Relaxed structures: Pm-3m CsBr(110) on Fddd SrN6(011)

2 cells of CsBr(110) on 1 of SrN6(011), with [1-10] along [100]; the film is strained by +1.1% and −4.1% in the plane and +0.9% along its normal. The learned potential PET-MAD placed the film on the substrate, for up to three pairs of terminations. DFT then relaxed up to 6 Å on each side of the interface, with the rest of the substrate held and the rest of the film rigid, and the same atoms of each slab alone.

The interface (12 Br, 12 Cs, 60 N and 10 Sr atoms), relaxed in r2SCAN+rVV10:
94
Lattice="6.1049 0 0 0 8.1949 0 0 0 50.4" pbc="T T F"
N 0.572 3.419 6.761
N 0.952 7.518 6.774
N 1.555 2.915 7.112
N 6.076 7.008 7.122
N 2.568 2.421 7.48
N 5.063 6.509 7.485
Sr 3.034 8.065 8.249
Sr 4.594 3.967 8.251
N 5.193 1.387 8.739
N 2.432 5.483 8.734
N 6.103 0.883 9.269
N 1.526 4.977 9.268
N 0.909 0.357 9.784
N 0.618 4.448 9.786
N 3.942 3.553 10.799
N 3.687 7.644 10.796
N 3.053 3.008 11.327
N 4.577 7.102 11.326
N 2.164 2.49 11.884
N 5.467 6.588 11.884
Sr 0 4.051 12.35
Sr 1.526 8.148 12.35
N 5.467 1.514 12.815
N 2.164 5.611 12.815
N 4.579 0.981 13.373
N 3.053 5.079 13.373
N 3.69 0.425 13.908
N 3.941 4.522 13.908
N 0.638 3.595 14.888
N 0.889 7.692 14.888
N 1.526 3.038 15.423
N 0 7.136 15.423
N 2.415 2.506 15.982
N 5.216 6.604 15.982
Sr 4.579 4.066 16.447
Sr 3.053 8.164 16.447
N 5.216 1.529 16.912
N 2.415 5.627 16.912
N 0 0.997 17.471
N 1.526 5.094 17.471
N 0.889 0.44 18.005
N 0.638 4.538 18.005
N 3.941 3.611 18.986
N 3.69 7.708 18.986
N 3.053 3.054 19.52
N 4.579 7.151 19.52
N 2.164 2.522 20.079
N 5.467 6.619 20.079
Sr 0 4.082 20.544
Sr 1.526 8.179 20.544
N 5.455 1.544 21.006
N 2.175 5.642 21.008
N 4.573 1.028 21.579
N 3.058 5.125 21.58
N 3.69 0.488 22.127
N 3.942 4.585 22.127
N 0.628 3.651 23.073
N 0.897 7.751 23.073
N 1.518 3.121 23.617
N 0.008 7.22 23.617
N 2.406 2.618 24.194
N 5.226 6.715 24.194
Sr 3.086 0.104 24.706
Sr 4.545 4.201 24.707
N 5.188 1.691 25.115
N 2.443 5.789 25.113
N 6.089 1.089 25.566
N 1.542 5.186 25.565
N 0.861 0.476 26.033
N 0.666 4.573 26.033
Br 3.792 0.334 28.072
Br 3.842 4.432 28.07
Cs 0.801 2.509 28.382
Cs 0.728 6.606 28.382
Br 0.763 0.427 31.349
Cs 3.825 2.455 31.254
Br 0.769 4.524 31.349
Cs 3.812 6.552 31.254
Br 3.819 0.419 34.34
Cs 0.766 2.468 34.34
Br 3.819 4.517 34.34
Cs 0.766 6.565 34.34
Br 0.766 0.419 37.389
Cs 3.819 2.468 37.389
Br 0.766 4.517 37.389
Cs 3.819 6.565 37.389
Cs 0.774 2.473 40.448
Cs 0.774 6.57 40.448
Br 3.82 0.42 40.461
Br 3.82 4.518 40.461
Br 0.758 0.422 43.5
Cs 3.815 2.471 43.484
Br 0.758 4.52 43.5
Cs 3.815 6.569 43.484

The strained slab of Pm-3m CsBr(110) alone (12 Br and 12 Cs atoms), relaxed in r2SCAN+rVV10:
24
Lattice="6.1049 0 0 0 8.1949 0 0 0 28.8" pbc="T T F"
Br 3.82 0.448 6.764
Cs 0.774 2.492 6.773
Br 3.814 4.545 6.767
Cs 0.761 6.587 6.785
Br 0.769 0.435 9.799
Cs 3.824 2.478 9.813
Br 0.77 4.531 9.8
Cs 3.825 6.577 9.808
Br 3.827 0.431 12.876
Cs 0.774 2.48 12.876
Br 3.827 4.528 12.876
Cs 0.774 6.577 12.876
Br 0.774 0.431 15.925
Cs 3.827 2.48 15.925
Br 0.774 4.528 15.925
Cs 3.827 6.577 15.925
Br 3.828 0.432 18.997
Cs 0.782 2.484 18.984
Br 3.828 4.529 18.997
Cs 0.782 6.582 18.984
Br 0.766 0.434 22.036
Cs 3.823 2.483 22.02
Br 0.766 4.531 22.036
Cs 3.823 6.58 22.02
